Relaxed structures: amorphous Zn0.6Sn0.4O1.4 on GaN

The learned potential PET-MAD made the insulator by melting and quenching. DFT then relaxed each cell, the stacks only partly.

A periodic stack with two interfaces, and hydrogen caps where the channel is cut (Ga120H18N120O86Sn22Zn33), relaxed in r2SCAN:
399
Lattice="9.5674 5.5237 0 -9.5674 5.5237 0 0 0 46.5731" pbc="T T T"
Ga 0.018 0.014 0.004
Ga -4.755 2.805 0.025
Ga 1.622 2.793 0.013
Ga 0.038 5.557 0.04
Ga 3.216 5.562 0.003
Ga -1.566 8.298 0.034
Ga -1.576 2.825 0.071
N 0.026 1.872 0.632
N 3.206 1.87 0.647
N 1.623 4.634 0.642
N 4.827 4.634 0.592
N -4.768 4.657 0.627
N -3.172 7.388 0.648
N 0.036 7.384 0.649
N -3.152 1.866 0.655
N -7.95 4.642 0.65
N 7.997 4.616 0.652
N -1.566 4.663 0.661
N 3.221 7.389 0.658
Ga -3.187 1.84 2.594
Ga 0.006 1.843 2.588
Ga 3.192 1.842 2.591
Ga -7.97 4.608 2.589
Ga -4.784 4.612 2.583
Ga -1.593 4.614 2.607
Ga 1.599 4.608 2.597
Ga 4.792 4.608 2.567
Ga 7.973 4.607 2.593
Ga -3.188 7.367 2.59
Ga 0.006 7.369 2.594
Ga 3.191 7.369 2.592
N 0 0 3.237
N -4.784 2.762 3.237
N -1.595 2.762 3.237
N 1.595 2.762 3.237
N 4.784 2.762 3.237
N -6.378 5.524 3.237
N -3.189 5.524 3.237
N 0 5.524 3.237
N 3.189 5.524 3.237
N 6.378 5.524 3.237
N -1.595 8.286 3.237
N 1.595 8.286 3.237
Ga 0 0 5.194
Ga -4.784 2.762 5.194
Ga -1.595 2.762 5.194
Ga 1.595 2.762 5.194
Ga 4.784 2.762 5.194
Ga -6.378 5.524 5.194
Ga -3.189 5.524 5.194
Ga 0 5.524 5.194
Ga 3.189 5.524 5.194
Ga 6.378 5.524 5.194
Ga -1.595 8.286 5.194
Ga 1.595 8.286 5.194
N -3.189 1.841 5.835
N 0 1.841 5.835
N 3.189 1.841 5.835
N -7.973 4.603 5.835
N -4.784 4.603 5.835
N -1.595 4.603 5.835
N 1.595 4.603 5.835
N 4.784 4.603 5.835
N 7.973 4.603 5.835
N -3.189 7.365 5.835
N 0 7.365 5.835
N 3.189 7.365 5.835
Ga -3.189 1.841 7.792
Ga 0 1.841 7.792
Ga 3.189 1.841 7.792
Ga -7.973 4.603 7.792
Ga -4.784 4.603 7.792
Ga -1.595 4.603 7.792
Ga 1.595 4.603 7.792
Ga 4.784 4.603 7.792
Ga 7.973 4.603 7.792
Ga -3.189 7.365 7.792
Ga 0 7.365 7.792
Ga 3.189 7.365 7.792
N 0 0 8.432
N -4.784 2.762 8.432
N -1.595 2.762 8.432
N 1.595 2.762 8.432
N 4.784 2.762 8.432
N -6.378 5.524 8.432
N -3.189 5.524 8.432
N 0 5.524 8.432
N 3.189 5.524 8.432
N 6.378 5.524 8.432
N -1.595 8.286 8.432
N 1.595 8.286 8.432
Ga 0 0 10.389
Ga -4.784 2.762 10.389
Ga -1.595 2.762 10.389
Ga 1.595 2.762 10.389
Ga 4.784 2.762 10.389
Ga -6.378 5.524 10.389
Ga -3.189 5.524 10.389
Ga 0 5.524 10.389
Ga 3.189 5.524 10.389
Ga 6.378 5.524 10.389
Ga -1.595 8.286 10.389
Ga 1.595 8.286 10.389
N -3.189 1.841 11.029
N 0 1.841 11.029
N 3.189 1.841 11.029
N -7.973 4.603 11.029
N -4.784 4.603 11.029
N -1.595 4.603 11.029
N 1.595 4.603 11.029
N 4.784 4.603 11.029
N 7.973 4.603 11.029
N -3.189 7.365 11.029
N 0 7.365 11.029
N 3.189 7.365 11.029
H -3.189 1.841 12.049
H 0 1.841 12.049
H 3.189 1.841 12.049
H -7.973 4.603 12.049
H -1.595 4.603 12.049
H 4.784 4.603 12.049
H -3.189 7.365 12.049
H 0 7.365 12.049
H 3.189 7.365 12.049
H -3.189 1.841 16.009
H 0 1.841 16.009
H 3.189 1.841 16.009
H -7.973 4.603 16.009
H -1.595 4.603 16.009
H 4.784 4.603 16.009
H -3.189 7.365 16.009
H 0 7.365 16.009
H 3.189 7.365 16.009
N -3.189 1.841 17.029
N 0 1.841 17.029
N 3.189 1.841 17.029
N -7.973 4.603 17.029
N -4.784 4.603 17.029
N -1.595 4.603 17.029
N 1.595 4.603 17.029
N 4.784 4.603 17.029
N 7.973 4.603 17.029
N -3.189 7.365 17.029
N 0 7.365 17.029
N 3.189 7.365 17.029
Ga 0 0 17.669
Ga -4.784 2.762 17.669
Ga -1.595 2.762 17.669
Ga 1.595 2.762 17.669
Ga 4.784 2.762 17.669
Ga -6.378 5.524 17.669
Ga -3.189 5.524 17.669
Ga 0 5.524 17.669
Ga 3.189 5.524 17.669
Ga 6.378 5.524 17.669
Ga -1.595 8.286 17.669
Ga 1.595 8.286 17.669
N 0 0 19.626
N -4.784 2.762 19.626
N -1.595 2.762 19.626
N 1.595 2.762 19.626
N 4.784 2.762 19.626
N -6.378 5.524 19.626
N -3.189 5.524 19.626
N 0 5.524 19.626
N 3.189 5.524 19.626
N 6.378 5.524 19.626
N -1.595 8.286 19.626
N 1.595 8.286 19.626
Ga -3.189 1.841 20.266
Ga 0 1.841 20.266
Ga 3.189 1.841 20.266
Ga -7.973 4.603 20.266
Ga -4.784 4.603 20.266
Ga -1.595 4.603 20.266
Ga 1.595 4.603 20.266
Ga 4.784 4.603 20.266
Ga 7.973 4.603 20.266
Ga -3.189 7.365 20.266
Ga 0 7.365 20.266
Ga 3.189 7.365 20.266
N -3.189 1.841 22.223
N 0 1.841 22.223
N 3.189 1.841 22.223
N -7.973 4.603 22.223
N -4.784 4.603 22.223
N -1.595 4.603 22.223
N 1.595 4.603 22.223
N 4.784 4.603 22.223
N 7.973 4.603 22.223
N -3.189 7.365 22.223
N 0 7.365 22.223
N 3.189 7.365 22.223
Ga 0 0 22.863
Ga -4.784 2.762 22.863
Ga -1.595 2.762 22.863
Ga 1.595 2.762 22.863
Ga 4.784 2.762 22.863
Ga -6.378 5.524 22.863
Ga -3.189 5.524 22.863
Ga 0 5.524 22.863
Ga 3.189 5.524 22.863
Ga 6.378 5.524 22.863
Ga -1.595 8.286 22.863
Ga 1.595 8.286 22.863
N 0 0 24.82
N -4.784 2.762 24.82
N -1.595 2.762 24.82
N 1.595 2.762 24.82
N 4.784 2.762 24.82
N -6.378 5.524 24.82
N -3.189 5.524 24.82
N 0 5.524 24.82
N 3.189 5.524 24.82
N 6.378 5.524 24.82
N -1.595 8.286 24.82
N 1.595 8.286 24.82
Ga -4.795 4.599 25.434
Ga -1.581 4.599 25.43
Ga -3.193 7.369 25.449
Ga -3.189 1.844 25.458
Ga -0.001 1.834 25.466
Ga 1.592 4.603 25.479
Ga 4.775 4.603 25.463
Ga -6.385 7.358 25.476
Ga -0.004 7.359 25.489
Ga 3.176 7.359 25.485
Ga -1.598 10.121 25.46
Ga 1.595 10.123 25.504
N -1.568 4.574 27.346
N -0.027 1.796 27.42
N -4.821 4.57 27.35
N 1.57 4.575 27.432
N 4.748 4.579 27.406
N -6.419 7.329 27.435
N -3.226 7.336 27.395
N 3.135 7.331 27.446
N 6.366 7.355 27.411
N -1.634 10.086 27.406
N -0.042 7.33 27.455
N 1.573 10.105 27.49
Ga -3.203 5.465 27.902
Ga 1.552 2.726 28.044
Ga -1.611 2.772 28.019
Ga 6.336 5.501 28.002
Ga -4.819 8.248 28.029
Ga 4.745 8.269 28.002
Ga -6.364 5.488 28.113
Ga -0.025 5.478 28.089
Ga 3.161 5.485 28.106
Ga -1.654 8.245 28.055
Ga 1.553 8.255 28.141
Ga -0.049 11.009 28.068
O -3.026 5.144 29.662
O 4.658 8.269 29.833
O -1.426 2.701 29.875
O 1.494 2.765 29.922
O 4.724 2.754 29.872
O 9.226 5.344 29.921
O -6.055 5.422 29.925
O 6.262 5.542 29.866
O -1.811 8.206 29.95
O -0.072 5.371 29.989
O 3.13 5.41 29.961
O 1.278 8.166 29.98
Zn 6.173 3.714 30.873
Sn -4.465 4.4 30.886
Zn -1.891 6.253 30.886
Sn 7.734 6.507 30.947
Zn 4.546 6.606 30.903
Sn 3.131 3.232 31.02
Zn 1.538 6.366 30.989
Sn -0.229 9.08 31.034
Sn -0.078 3.67 31.194
Zn -7.076 5.508 31.574
O 6.183 7.417 31.869
O 7.732 4.645 32.049
O -0.359 1.845 32.102
O 4.547 4.168 32.085
O 1.709 4.28 32.123
O -3.385 5.601 32.068
O -0.292 7.316 32.051
O 1.032 9.991 32.348
O -5.746 4.237 32.415
O 3.002 6.771 32.413
O -6.439 7.179 32.401
O -0.851 4.785 32.749
Zn -4.514 6.549 33.224
O -2.886 7.88 33.185
Zn 2.562 8.561 33.173
Zn 0.022 0.343 33.28
Sn 3.528 5.134 33.532
Zn 6.355 7.342 33.742
Sn -1.194 6.762 33.797
O 5.463 5.558 34.039
Zn 0.579 4.234 34.139
Sn 6.925 4.173 34.083
Zn 2.571 1.707 34.416
O 7.899 6.083 34.404
O 2.547 3.655 34.653
O -0.87 8.78 34.715
O 0.484 6.122 34.77
O 0.955 0.583 35.007
O -5.368 6.294 34.99
O -3.912 2.964 35.147
O -0.825 3.253 35.1
O 2.064 8.693 35.066
O -2.509 5.978 35.216
O 3.381 6.07 35.291
O 5.784 3.428 35.662
Sn -0.699 1.453 36.012
Sn 0.533 9.61 36.04
Sn -2.434 4.091 36.068
Sn 1.776 6.757 36.192
Zn 4.974 6.953 36.201
Zn -5.848 4.15 36.277
Sn -4.092 7.037 36.392
Zn 3.511 4.101 36.54
O 8.621 5.122 36.934
O -2.242 2.215 37.141
O -4.112 4.915 37.138
O 3.408 7.867 37.189
Zn 6.818 4.296 37.346
O -7.526 4.874 37.301
O 1.867 5 37.303
O 0.5 7.882 37.335
O 0.667 2.198 37.388
O 5.08 5.394 37.41
O 3.823 2.316 37.451
O -1.148 4.93 37.505
O -2.687 7.814 37.696
Sn 0.521 4.067 38.513
Sn -7.659 6.515 38.477
Sn -1.308 6.719 38.613
Zn 2.276 8.154 38.672
Zn -1.735 1.616 38.981
Zn -3.618 4.211 38.954
Sn 5.057 5.982 39.325
O 7.035 5.413 39.354
Zn 3.941 2.634 39.492
O 0.266 5.839 39.546
O -6.025 6.205 39.615
O -3.699 2.415 39.681
O 1.868 2.893 39.67
O -2.81 5.767 39.673
O -0.758 3.058 39.793
O 3.262 6.622 39.825
O 0.494 0.472 39.894
O -1.026 8.181 40.064
O 4.952 4.075 40.154
O 1.961 8.872 40.343
Zn -2.556 9.284 40.534
Zn 0.254 9.738 40.718
Sn 0.42 2.159 41.235
Zn -6.375 5.413 41.307
Zn -0.091 6.679 41.251
Zn -3.238 5.855 41.489
Zn -3.036 2.284 41.583
Sn 3.052 7.628 41.576
O -1.327 1.437 42.053
O 4.829 6.587 42.113
Zn 4.852 4.472 42.17
O 1.843 1.105 42.321
O -6.087 3.852 42.421
O -3.039 4.032 42.396
O 1.57 6.513 42.411
O -3.011 9.164 42.426
O 3.166 3.681 42.54
O 0.229 3.885 42.492
O -4.84 6.423 42.466
O -1.529 6.37 42.532
O 0.062 9.322 42.587
Sn 3.275 1.893 43.619
Sn -1.487 4.605 43.597
Sn 1.787 4.734 43.595
Zn -1.589 9.861 43.631
Zn -4.707 4.464 43.748
Zn -3.119 7.473 43.748
Zn 0.127 7.614 43.838
Zn 1.49 10.151 43.804
Zn -1.298 1.312 43.975
Zn 4.915 6.578 44.112
O 1.865 2.962 44.743
O -3.046 5.519 44.696
O 0.133 5.524 44.685
O 9.486 5.542 44.734
O -6.452 5.629 44.677
O 3.242 5.622 44.71
O 6.616 5.71 44.661
O -4.735 8.091 44.731
O -4.661 2.827 44.791
O -1.425 3.009 44.806
O -1.564 8.209 44.766
O 1.589 8.428 44.769
Ga 6.448 5.556 46.533
Ga 4.805 2.778 46.567
Ga -6.374 5.561 46.564
Ga -3.163 5.56 46.565
Ga 1.64 8.32 46.566

A periodic stack with two interfaces, and hydrogen caps where the channel is cut (Ga120H18N120O86Sn22Zn33), relaxed in r2SCAN:
399
Lattice="9.5674 5.5237 0 -9.5674 5.5237 0 0 0 47.7822" pbc="T T T"
Ga 1.57 2.772 0.028
Ga -0.026 5.535 0.018
Ga 6.364 5.552 0.023
Ga 3.174 5.521 0.077
Ga -3.219 5.55 0.322
N 3.183 1.84 0.64
N -3.231 1.878 0.642
N -0.039 1.877 0.645
N -8.01 4.627 0.607
N -4.83 4.622 0.609
N 7.957 4.615 0.625
N -3.186 7.406 0.587
N -0.042 7.385 0.625
N -1.63 4.602 0.654
N 1.562 4.604 0.672
N 4.785 4.608 0.663
N 3.147 7.37 0.676
Ga -3.195 1.845 2.581
Ga -0.004 1.844 2.585
Ga -4.81 4.594 2.606
Ga -1.582 4.591 2.625
Ga 1.593 4.601 2.602
Ga 4.786 4.606 2.594
Ga 7.974 4.603 2.566
Ga -6.377 7.363 2.579
Ga -3.183 7.4 2.589
Ga -0.007 7.375 2.566
Ga 3.18 7.365 2.598
Ga 1.585 10.13 2.565
N 0 0 3.237
N -4.784 2.762 3.237
N -1.595 2.762 3.237
N 1.595 2.762 3.237
N 4.784 2.762 3.237
N -6.378 5.524 3.237
N -3.189 5.524 3.237
N 0 5.524 3.237
N 3.189 5.524 3.237
N 6.378 5.524 3.237
N -1.595 8.286 3.237
N 1.595 8.286 3.237
Ga 0 0 5.194
Ga -4.784 2.762 5.194
Ga -1.595 2.762 5.194
Ga 1.595 2.762 5.194
Ga 4.784 2.762 5.194
Ga -6.378 5.524 5.194
Ga -3.189 5.524 5.194
Ga 0 5.524 5.194
Ga 3.189 5.524 5.194
Ga 6.378 5.524 5.194
Ga -1.595 8.286 5.194
Ga 1.595 8.286 5.194
N -3.189 1.841 5.834
N 0 1.841 5.834
N 3.189 1.841 5.834
N -7.973 4.603 5.834
N -4.784 4.603 5.834
N -1.595 4.603 5.834
N 1.595 4.603 5.834
N 4.784 4.603 5.834
N 7.973 4.603 5.834
N -3.189 7.365 5.834
N 0 7.365 5.834
N 3.189 7.365 5.834
Ga -3.189 1.841 7.792
Ga 0 1.841 7.792
Ga 3.189 1.841 7.792
Ga -7.973 4.603 7.792
Ga -4.784 4.603 7.792
Ga -1.595 4.603 7.792
Ga 1.595 4.603 7.792
Ga 4.784 4.603 7.792
Ga 7.973 4.603 7.792
Ga -3.189 7.365 7.792
Ga 0 7.365 7.792
Ga 3.189 7.365 7.792
N 0 0 8.432
N -4.784 2.762 8.432
N -1.595 2.762 8.432
N 1.595 2.762 8.432
N 4.784 2.762 8.432
N -6.378 5.524 8.432
N -3.189 5.524 8.432
N 0 5.524 8.432
N 3.189 5.524 8.432
N 6.378 5.524 8.432
N -1.595 8.286 8.432
N 1.595 8.286 8.432
Ga 0 0 10.389
Ga -4.784 2.762 10.389
Ga -1.595 2.762 10.389
Ga 1.595 2.762 10.389
Ga 4.784 2.762 10.389
Ga -6.378 5.524 10.389
Ga -3.189 5.524 10.389
Ga 0 5.524 10.389
Ga 3.189 5.524 10.389
Ga 6.378 5.524 10.389
Ga -1.595 8.286 10.389
Ga 1.595 8.286 10.389
N -3.189 1.841 11.029
N 0 1.841 11.029
N 3.189 1.841 11.029
N -7.973 4.603 11.029
N -4.784 4.603 11.029
N -1.595 4.603 11.029
N 1.595 4.603 11.029
N 4.784 4.603 11.029
N 7.973 4.603 11.029
N -3.189 7.365 11.029
N 0 7.365 11.029
N 3.189 7.365 11.029
H -3.189 1.841 12.049
H 0 1.841 12.049
H 3.189 1.841 12.049
H -7.973 4.603 12.049
H -1.595 4.603 12.049
H 4.784 4.603 12.049
H -3.189 7.365 12.049
H 0 7.365 12.049
H 3.189 7.365 12.049
H -3.189 1.841 16.009
H 0 1.841 16.009
H 3.189 1.841 16.009
H -7.973 4.603 16.009
H -1.595 4.603 16.009
H 4.784 4.603 16.009
H -3.189 7.365 16.009
H 0 7.365 16.009
H 3.189 7.365 16.009
N -3.189 1.841 17.029
N 0 1.841 17.029
N 3.189 1.841 17.029
N -7.973 4.603 17.029
N -4.784 4.603 17.029
N -1.595 4.603 17.029
N 1.595 4.603 17.029
N 4.784 4.603 17.029
N 7.973 4.603 17.029
N -3.189 7.365 17.029
N 0 7.365 17.029
N 3.189 7.365 17.029
Ga 0 0 17.669
Ga -4.784 2.762 17.669
Ga -1.595 2.762 17.669
Ga 1.595 2.762 17.669
Ga 4.784 2.762 17.669
Ga -6.378 5.524 17.669
Ga -3.189 5.524 17.669
Ga 0 5.524 17.669
Ga 3.189 5.524 17.669
Ga 6.378 5.524 17.669
Ga -1.595 8.286 17.669
Ga 1.595 8.286 17.669
N 0 0 19.626
N -4.784 2.762 19.626
N -1.595 2.762 19.626
N 1.595 2.762 19.626
N 4.784 2.762 19.626
N -6.378 5.524 19.626
N -3.189 5.524 19.626
N 0 5.524 19.626
N 3.189 5.524 19.626
N 6.378 5.524 19.626
N -1.595 8.286 19.626
N 1.595 8.286 19.626
Ga -3.189 1.841 20.266
Ga 0 1.841 20.266
Ga 3.189 1.841 20.266
Ga -7.973 4.603 20.266
Ga -4.784 4.603 20.266
Ga -1.595 4.603 20.266
Ga 1.595 4.603 20.266
Ga 4.784 4.603 20.266
Ga 7.973 4.603 20.266
Ga -3.189 7.365 20.266
Ga 0 7.365 20.266
Ga 3.189 7.365 20.266
N -3.189 1.841 22.223
N 0 1.841 22.223
N 3.189 1.841 22.223
N -7.973 4.603 22.223
N -4.784 4.603 22.223
N -1.595 4.603 22.223
N 1.595 4.603 22.223
N 4.784 4.603 22.223
N 7.973 4.603 22.223
N -3.189 7.365 22.223
N 0 7.365 22.223
N 3.189 7.365 22.223
Ga 0 0 22.863
Ga -4.784 2.762 22.863
Ga -1.595 2.762 22.863
Ga 1.595 2.762 22.863
Ga 4.784 2.762 22.863
Ga -6.378 5.524 22.863
Ga -3.189 5.524 22.863
Ga 0 5.524 22.863
Ga 3.189 5.524 22.863
Ga 6.378 5.524 22.863
Ga -1.595 8.286 22.863
Ga 1.595 8.286 22.863
N 0 0 24.82
N -4.784 2.762 24.82
N -1.595 2.762 24.82
N 1.595 2.762 24.82
N 4.784 2.762 24.82
N -6.378 5.524 24.82
N -3.189 5.524 24.82
N 0 5.524 24.82
N 3.189 5.524 24.82
N 6.378 5.524 24.82
N -1.595 8.286 24.82
N 1.595 8.286 24.82
Ga 0.001 1.839 25.445
Ga -1.583 4.603 25.439
Ga -3.183 7.363 25.438
Ga -4.785 4.595 25.474
Ga 1.605 4.6 25.468
Ga 4.786 4.61 25.465
Ga 7.967 4.608 25.468
Ga -6.378 7.357 25.467
Ga 0.009 7.371 25.466
Ga 3.198 7.369 25.506
Ga 6.371 7.361 25.501
Ga 1.598 10.117 25.47
N 0.009 1.818 27.376
N -4.755 4.587 27.432
N -1.536 4.598 27.378
N 1.643 4.58 27.418
N 4.803 4.595 27.41
N 7.977 4.608 27.413
N -6.354 7.33 27.423
N -3.155 7.34 27.375
N 0.042 7.373 27.41
N 1.62 10.091 27.425
N 3.238 7.363 27.476
N 6.383 7.35 27.476
Ga 1.6 2.73 28.044
Ga -1.57 2.753 27.997
Ga -3.138 5.495 27.952
Ga 0.066 5.533 28.008
Ga -4.747 8.269 27.963
Ga -1.566 8.283 28.025
Ga 0.022 11.027 27.99
Ga -6.359 5.482 28.065
Ga 3.226 5.51 28.086
Ga 6.384 5.499 28.13
Ga 1.632 8.257 28.125
Ga -4.747 2.773 28.209
O 1.58 2.422 29.841
O -1.34 2.929 29.828
O -2.915 5.484 29.832
O -4.646 8.246 29.823
O -1.673 8.335 29.838
O -6.396 5.287 29.945
O 3.279 5.497 29.949
O 0.209 5.593 29.858
O 0.066 10.995 29.86
O -4.546 2.918 30.034
O 6.302 5.327 29.975
O 1.727 8.204 29.989
Sn -1.269 4.724 30.842
Zn 1.786 6.347 30.919
Zn -6.399 7.177 30.852
Sn -3.045 7.361 30.885
Sn 0.034 1.793 30.99
Sn 4.74 4.559 31.009
Zn 7.957 4.649 31.052
Sn 1.505 9.928 31.069
Sn -4.855 4.312 31.342
O -4.581 6.303 31.737
O 3.402 3.251 31.883
O -0.211 3.55 32.028
O -7.985 6.323 32.021
O -1.297 0.857 32.102
O -1.694 6.309 32.059
O -3.138 9.024 32.098
O -0.065 9.255 32.058
O -6.538 4.108 32.432
Zn -0.18 7.483 32.731
O 4.351 5.364 32.81
O 1.241 6.154 32.871
O -3.643 4.134 32.996
Zn 0.559 4.294 33.546
Zn -6.965 5.788 33.626
Zn -3.912 6.087 33.67
Sn 3.84 3.473 33.797
Zn -2.194 9.366 33.874
Zn -1.094 1.289 33.977
Zn 5.172 6.245 34.232
O -5.547 7.005 34.176
O -2.876 1.662 34.545
O -0.821 8.043 34.5
O 2.087 3.854 34.62
Zn 2.092 6.239 34.681
O -0.787 3.335 34.822
O 5.584 3.81 34.789
Sn -2.87 3.598 34.881
O 8.521 5.098 34.886
O -2.732 5.612 35.142
O -7.585 5.234 35.399
O 3.766 6.17 35.494
Zn -1.112 6.482 35.642
Sn 0.148 9.413 35.882
O 0.665 5.733 36.09
O 1.798 8.216 36.117
O -4.363 3.186 36.212
Zn 0.732 3.777 36.241
Zn -6.147 3.803 36.31
Zn -4.136 8.399 36.362
Zn 4.697 6.83 37.022
O -5.849 7.644 36.956
Sn -7.522 6.432 37.062
O -0.676 7.869 37.106
O 0.969 2.445 37.514
O 0.369 10.718 37.541
Sn 1.35 6.94 37.733
O -6.233 5.039 37.942
O -3.388 8.186 38.044
Zn 3.517 3.644 38.347
O 4.937 5.257 38.274
O 2.071 4.956 38.414
O -3.008 5.621 38.384
Zn -4.795 6.514 38.383
O 3.35 7.541 38.356
Sn -1.74 7.267 38.797
O -0.052 6.193 39.009
O 1.193 8.577 39.123
Zn 6.292 4.334 39.227
O -1.007 3.652 39.473
Sn 0.109 10.274 39.517
O -1.478 9.093 39.595
O -5.697 7.755 39.663
Sn 3.038 9.24 39.661
Zn 3.979 6.243 39.766
Sn 0.816 4.489 39.921
Sn -2.697 4.573 40.074
O -4.59 3.849 40.243
O -7.681 5.301 40.329
O 8.481 5.939 40.596
O -2.361 6.514 40.77
Zn -0.933 2.254 40.92
O 1.075 2.742 40.999
Zn -4.141 7.623 41.034
O 5.939 3.89 41.129
O 2.802 5.227 41.052
Zn -6.886 6.983 41.128
O 5.42 6.437 41.151
O 3.052 7.942 41.267
O 0.236 5.359 41.646
O -2.472 3.369 41.684
Zn 7.22 5.167 41.89
Zn 4.47 4.8 42.01
O -5.199 6.439 41.967
Sn -4.372 2.628 42.134
Sn 1.84 6.554 42.345
Zn -1.227 6.42 42.492
Zn 0.906 3.357 42.883
O 0.238 7.501 43.21
Zn -4.173 5.664 43.277
O -5.115 3.999 43.398
O 2.545 2.191 43.56
O -0.166 1.859 43.678
O 7.805 4.832 43.697
O 6.12 7.173 43.692
O 1.767 4.854 43.771
O -2.4 5.693 43.831
O 4.725 4.525 43.862
O 3.038 7.223 43.855
O 1.438 10.131 43.892
Zn -0.239 9.06 44.422
Sn 1.446 0.937 44.732
Sn -1.784 1.141 44.716
Sn 3 9.108 44.767
Sn 3.178 3.677 44.855
Zn 4.674 6.474 44.933
Zn 6.357 3.859 44.976
Zn -1.532 4.587 45.049
Zn 1.408 6.32 45.193
O -1.629 8.528 45.792
O -0.16 0.334 45.922
O -1.777 2.873 45.901
O 4.761 2.867 45.91
O -6.569 5.442 45.853
O 1.498 8.208 45.93
O 1.745 2.642 45.983
O 3.135 5.418 46.026
O -0.137 5.482 45.997
O 6.372 5.709 45.966
O 4.445 8.27 45.958
Ga -1.573 8.324 47.601
Ga -1.638 2.767 47.748
Ga 4.752 2.782 47.737
Ga -6.427 5.553 47.709
Ga 4.725 8.277 47.749
Ga -0.048 0.037 47.759
Ga 1.56 8.289 47.773
